Relaxed point defects in Si6S2O11 (C2)

Each is one defect in a periodic cell, named by the atoms that it adds and removes. Nearby atoms may have rearranged, and its site needn't be the most stable one. Unless it was free, the lattice is the bulk crystal's, which may come from another functional.

One interstitial O atom (O45S8Si24, charge -1, atomic moments summing to 0.6 μB), loosely relaxed in r2SCAN:
77
Lattice="0 -10.0025 0 8.9602 -5.0013 0.0007 -2.3619 0 13.6957" pbc="T T T"
O 4.428 -5.071 0.047
O 6.965 -10.78 0.223
O 2.31 -8.327 0.331
O 6.975 -5.771 0.253
O 2.44 -3.352 0.301
Si 7.482 -12.299 0.441
Si 7.422 -7.29 0.544
Si 2.904 -4.882 0.521
Si 2.901 -9.809 0.573
O 7.905 -12.639 1.941
O 2.881 -10.112 2.147
O 7.43 -7.54 2.126
O 2.774 -5.27 2.071
O 5.738 -11.732 2.597
Si 7.281 -12.183 3.449
Si 2.966 -4.758 3.593
O 3.654 -3.302 3.568
Si 2.96 -9.82 3.733
Si 7.461 -7.199 3.698
O 7.914 -10.67 3.798
Si 4.799 -12.17 3.851
O 7.924 -5.674 3.931
O 3.508 -8.315 3.981
O -0.451 -8.112 4.228
O 1.476 -9.951 4.345
O 5.981 -7.436 4.28
O 1.516 -4.818 4.299
O 3.96 -10.884 4.412
O 3.959 -5.766 4.36
O -0.475 -3.188 4.435
O 6.133 -12.67 4.663
Si -0.07 -9.583 4.655
Si 4.457 -7.246 4.726
Si -0.065 -4.741 4.656
S -0.162 -9.914 6.795
S 4.424 -7.53 6.833
S -0.147 -5.192 6.752
S 4.268 -12.753 6.909
S 2.336 -7.858 6.9
S 6.74 -10.453 6.983
S 6.729 -5.296 6.957
S 2.283 -2.796 6.978
Si 2.159 -7.309 8.928
Si 6.633 -9.866 9.012
Si 6.605 -4.836 9.023
Si 2.138 -2.309 9.039
O 7.068 -13.331 9.345
O 2.586 -10.79 9.314
O 7.09 -8.342 9.297
O 0.604 -7.503 9.258
O 2.59 -5.787 9.26
O 5.093 -10.017 9.459
O 5.081 -5.035 9.488
O 0.605 -2.508 9.464
O 3.115 -8.267 9.824
O -1.367 -5.824 9.911
O 3.093 -3.288 9.902
O -1.39 -0.819 9.879
Si -0.807 -7.34 10.007
Si 3.615 -9.789 10.053
Si 3.597 -4.813 10.066
Si -0.871 -2.336 10.062
O -0.546 -7.727 11.544
O 3.615 -10.086 11.626
O 3.588 -5.15 11.634
O -0.81 -2.681 11.629
Si -0.908 -7.35 13.071
O 6.465 -12.495 13.23
Si 3.559 -9.793 13.213
Si 3.561 -4.8 13.21
Si -0.899 -2.351 13.201
O -0.437 -5.832 13.359
O 3.992 -13.283 13.494
O -0.428 -10.845 13.491
O 4.014 -8.271 13.506
O 2.032 -9.957 13.692
O 6.536 -7.556 13.66

One interstitial S atom (O44S9Si24, charge +1, atomic moments summing to 0.7 μB), loosely relaxed in r2SCAN:
77
Lattice="0 -10.0025 0 8.9602 -5.0013 0.0007 -2.3619 0 13.6957" pbc="T T T"
O 4.613 -10.161 0.21
O 2.716 -8.311 0.182
O 0.181 -7.56 0.321
O 6.631 -5.761 0.317
O 7.199 -10.756 0.376
Si 3.006 -4.716 0.366
O 2.195 -3.324 0.403
Si 7.336 -7.195 0.512
Si 7.578 -12.308 0.62
Si 3.076 -9.839 0.552
O 3.376 -5.109 1.895
O 2.864 -10.094 2.127
O 7.38 -7.516 2.092
O 7.282 -12.669 2.164
Si 3.056 -4.606 3.387
O 1.469 -4.319 3.52
Si 7.591 -12.246 3.681
O 8.19 -10.75 3.731
Si 2.947 -9.795 3.693
Si 7.278 -7.166 3.655
O 3.825 -3.221 3.715
O 7.878 -5.692 3.947
O 3.316 -8.253 3.976
O 5.747 -7.216 4.16
O 1.518 -10.17 4.342
O -0.282 -8.248 4.32
O 4.094 -10.708 4.388
O 3.565 -5.712 4.444
Si 0.118 -4.568 4.365
O 6.2 -12.326 4.51
O 8.182 -8.238 4.46
Si 4.613 -12.199 4.66
Si 0.005 -9.782 4.708
Si 4.237 -7.154 4.717
S 0.812 -5.034 6.354
S 4.289 -12.651 6.768
S -0.109 -10.079 6.826
S 4.34 -7.52 6.831
S 2.27 -2.356 6.841
S -0.653 -6.369 6.894
S 6.781 -5.407 6.901
S 6.609 -10.232 6.985
S 2.327 -8.12 7.127
Si 6.604 -4.91 8.959
Si 2.042 -2.322 9.022
Si 6.531 -9.923 9.105
Si 2.135 -7.482 9.17
O 5.034 -5.096 9.206
O 7.062 -13.402 9.276
O 0.498 -2.626 9.314
O 6.95 -8.406 9.443
O 2.557 -5.942 9.372
O 2.449 -10.862 9.534
O 4.991 -10.17 9.483
O 0.605 -7.674 9.617
O 3.043 -3.406 9.64
O -1.417 -5.912 9.873
Si 3.627 -4.884 9.948
O -1.438 -0.885 9.858
O 3.117 -8.385 10.086
Si -0.911 -7.433 10.115
Si -0.922 -2.4 10.075
Si 3.582 -9.925 10.22
O 3.894 -5.049 11.517
O -0.76 -2.679 11.645
O -1.008 -7.748 11.685
O 3.732 -10.306 11.762
Si 3.611 -4.649 13.053
Si -0.784 -7.362 13.237
O 2.015 -4.561 13.235
Si -0.943 -2.24 13.192
Si 3.719 -9.875 13.313
O 4.283 -13.224 13.376
O -0.276 -10.795 13.411
O -0.279 -5.838 13.367
O 4.089 -8.317 13.462
O 6.46 -7.184 13.587
